Relaxed structures: Al0.8125Ga0.1875As0.9375Sb0.0625/GaAs on AlAs0.9375Sb0.0625(001)

Each layer is strained to the substrate's lattice, and an alloy is one quasirandom cell.

Bulk Al0.8125Ga0.1875As0.9375Sb0.0625, strained in its (001) plane (Al0.8125Ga0.1875As0.9375Sb0.0625), relaxed in r2SCAN+rVV10:
{"group": "Pm", "cell": {"a": 8.057, "b": 8.057, "c": 11.382, "beta": 90.0}, "sites": [["Al", "1a", 0.0121, 0, 0.5545], ["Al", "1a", 0.5, 0, 0.0632], ["Al", "1a", 0, 0, 0.0629], ["Al", "1b", 0.0008, 0.5, 0.5622], ["Al", "1b", 0.0017, 0.5, 0.0645], ["Al", "2c", 0.2501, 0.2517, 0.3104], ["Al", "2c", 0.2504, 0.2508, 0.8123], ["Al", "2c", 0.7496, 0.2624, 0.82], ["Al", "2c", 0.7497, 0.25, 0.3122], ["As", "1a", 0.2496, 0, 0.6877], ["As", "1a", 0.2501, 0, 0.1876], ["As", "1a", 0.7499, 0, 0.1876], ["As", "1b", 0.2495, 0.5, 0.1879], ["As", "1b", 0.2497, 0.5, 0.6875], ["As", "1b", 0.7499, 0.5, 0.1878], ["As", "1b", 0.7505, 0.5, 0.687], ["As", "2c", 0.0018, 0.2527, 0.4347], ["As", "2c", 0.0026, 0.2518, 0.9398], ["As", "2c", 0.4976, 0.2517, 0.9399], ["As", "2c", 0.498, 0.252, 0.4349], ["Ga", "1a", 0.4895, 0, 0.5561], ["Ga", "1b", 0.4978, 0.5, 0.0648], ["Ga", "1b", 0.4993, 0.5, 0.5624], ["Sb", "1a", 0.7502, 0, 0.6877]]}

A superlattice of the two layers (20 Al, 47 As, 28 Ga and 1 Sb atoms), relaxed in r2SCAN:
96
Lattice="8.0568 0 0 0 8.0568 0 0 0 33.8959" pbc="T T T"
Al 4.03 0 0.742
Al 8.055 0 0.738
Ga 4.037 4.028 0.717
Al 8.046 4.028 0.718
As 2.015 0 2.148
As 2.012 4.028 2.103
As 6.043 4.028 2.149
As 6.042 0 2.156
Al 2.016 2.038 3.528
Al 2.016 6.018 3.528
Al 6.042 2.016 3.565
Al 6.042 6.041 3.565
As 0.02 2.039 4.952
As 4.01 2.034 4.953
As 0.02 6.017 4.952
As 4.01 6.023 4.953
Al 0.101 0 6.313
Ga 3.945 0 6.332
Al 0.009 4.028 6.405
Ga 4.024 4.028 6.41
As 2.012 0 7.832
Sb 6.047 0 7.833
As 2.012 4.028 7.832
As 6.048 4.028 7.827
Al 2.017 2.021 9.249
Al 2.017 6.036 9.249
Al 6.04 2.116 9.342
Al 6.04 5.941 9.342
As 0.024 2.033 10.704
As 4.005 2.031 10.705
As 0.024 6.024 10.704
As 4.005 6.026 10.705
Al 0.001 0 12.097
Al 4.026 0 12.101
Al 0.023 4.028 12.131
Ga 4 4.028 12.136
As 2.013 0 13.515
As 6.042 0 13.508
As 6.043 4.028 13.517
As 2.008 4.028 13.567
Al 2.014 2.003 14.944
Al 6.04 2.012 14.925
Al 6.04 6.045 14.925
Al 2.014 6.054 14.944
As 4.032 2.009 16.337
As 8.051 2.01 16.336
As 4.032 6.048 16.337
As 8.051 6.046 16.336
Ga 4.029 4.028 17.745
Ga 8.054 4.028 17.745
Ga 4.031 0 17.754
Ga 8.052 0 17.753
As 2.013 0 19.154
As 6.042 0 19.16
As 2.013 4.028 19.15
As 6.042 4.028 19.153
Ga 2.013 2.015 20.558
Ga 6.042 2.016 20.561
Ga 2.013 6.042 20.558
Ga 6.042 6.041 20.561
As 0 2.015 21.966
As 4.027 2.015 21.966
As 0 6.042 21.966
As 4.027 6.042 21.966
Ga 0 0 23.371
Ga 4.028 0 23.371
Ga 0 4.028 23.372
Ga 4.028 4.028 23.372
As 2.014 0 24.778
As 6.042 0 24.779
As 2.014 4.028 24.779
As 6.042 4.028 24.779
Ga 2.014 2.014 26.185
Ga 6.042 2.014 26.186
Ga 2.014 6.042 26.185
Ga 6.042 6.042 26.186
As 0 2.015 27.592
As 4.027 2.015 27.592
As 0 6.042 27.592
As 4.027 6.042 27.592
Ga 0.001 0 28.999
Ga 4.027 0 28.998
Ga 0 4.028 29
Ga 4.027 4.028 29.001
As 2.015 0 30.406
As 6.041 0 30.399
As 2.014 4.028 30.408
As 6.042 4.028 30.404
Ga 2.013 2.014 31.815
Ga 6.042 2.012 31.807
Ga 2.013 6.042 31.815
Ga 6.042 6.044 31.807
As 4.032 2.007 33.219
As 8.052 2.01 33.223
As 4.032 6.05 33.219
As 8.052 6.047 33.223
